Relaxed point defects in SrV4O9 (P4/n)

Each is one defect in a periodic cell, named by the atoms that it adds and removes. Nearby atoms may have rearranged, and its site needn't be the most stable one. Unless it was free, the lattice is the bulk crystal's, which may come from another functional.

One O vacancy (O71Sr8V32), relaxed in r2SCAN+U:
111
Lattice="8.3518 -8.3518 0 -8.3518 -8.3518 0 0 25.0553 -10.6618" pbc="T T T"
O -0.424 15.558 -10.652
O -2.051 10.502 -10.543
O -6.275 14.647 -10.513
O 2.036 14.665 -10.464
O -2.13 18.849 -10.488
O 0.347 9.565 -10.426
O 1.065 12.2 -10.385
O -5.395 17.09 -10.356
O 3.762 11.398 -10.337
O 2.952 17.125 -10.346
O 0.305 17.933 -10.326
O 3.876 19.785 -10.284
O 1.173 20.563 -10.342
V -2.685 12.385 -9.997
V -0.012 13.773 -9.972
V -1.326 8.72 -9.905
V 5.447 12.275 -9.868
V -4.506 15.42 -9.876
V 3.812 15.44 -9.873
V 0.297 22.246 -9.879
V -1.366 17.062 -9.843
O -1.48 13.329 -8.853
Sr 2.017 10.485 -8.672
Sr -6.27 10.488 -8.647
O 0.058 5.676 -8.294
O 4.088 6.897 -8.29
O -1.43 8.491 -8.315
O 5.564 12.533 -8.285
O 4.08 15.334 -8.288
O -1.466 16.793 -8.254
O -6.968 8.278 -7.466
O -4.063 9.955 -7.458
O -0.064 2.772 -7.443
O 2.833 4.28 -7.436
O 1.439 8.36 -7.43
O 4.18 9.841 -7.431
O -0.08 11.176 -7.397
O 2.564 12.681 -7.442
Sr -2.1 6.343 -7.132
Sr 6.179 6.389 -7.012
V 1.287 -0.257 -5.869
V -0.329 2.907 -5.864
V -5.56 4.558 -5.863
V -3.859 9.761 -5.873
V -3.905 1.394 -5.849
V 2.85 4.55 -5.848
V 1.31 8.107 -5.849
V -0.326 11.276 -5.812
O -0.385 -1.132 -5.363
O -1.207 4.59 -5.418
O -3.869 5.441 -5.444
O -0.371 7.232 -5.393
O -2.996 8.078 -5.409
O -3.027 -0.269 -5.327
O 7.133 4.602 -5.348
O 4.509 5.434 -5.326
O 2.043 -2.021 -5.208
O -2.114 2.151 -5.223
O 6.249 2.165 -5.195
O 2.075 6.328 -5.222
O 2.968 0.424 -5.123
O 0.332 1.243 -5.058
O -4.572 3.058 -5.077
O 1.187 3.883 -5.078
O 3.823 3.049 -5.03
O -7.189 3.899 -4.991
O 2.952 8.773 -5.014
O 0.339 9.611 -5.035
V 3.837 -1.255 -4.63
V -2.883 3.941 -4.629
V 0.292 5.563 -4.603
V -1.341 8.734 -4.584
V 0.28 -2.777 -4.519
V -4.527 -1.253 -4.526
V -1.352 0.386 -4.546
V 5.486 3.929 -4.519
Sr 2.068 -6.218 -3.267
Sr 2.12 2.122 -3.334
O -2.79 4.223 -3.059
O 4.074 -1.364 -3.048
O -1.478 0.103 -2.971
O 6.883 0.151 -3.002
O 0.028 5.698 -3.031
O -2.753 -4.177 -2.937
O 0.015 -2.656 -2.942
O -4.281 -1.38 -2.945
O -0.034 2.615 -2.269
O -4.126 -6.84 -2.067
O -0.085 -5.581 -2.057
O -5.694 -4.058 -2.053
O 2.711 -4.092 -2.052
O 1.473 -0.049 -2.119
O 1.411 -8.379 -2.039
O 4.211 -6.809 -2.041
Sr 6.208 -1.974 -1.838
Sr -2.137 -2.027 -1.716
V -0.323 -13.866 -0.699
O -1.219 -12.198 -0.571
V 2.763 -12.144 -0.47
V 1.284 -8.643 -0.457
V -3.9 -6.962 -0.479
V 4.479 -6.932 -0.459
V -0.344 -5.459 -0.474
V 2.858 -3.825 -0.473
V 1.318 -0.291 -0.536
O -3.827 -11.239 -0.074
O 4.472 -11.281 -0.017
O -3.016 -8.632 -0.006
O 5.339 -8.632 -0.007
O -1.225 -3.78 -0.001
O -0.367 -1.161 -0.044
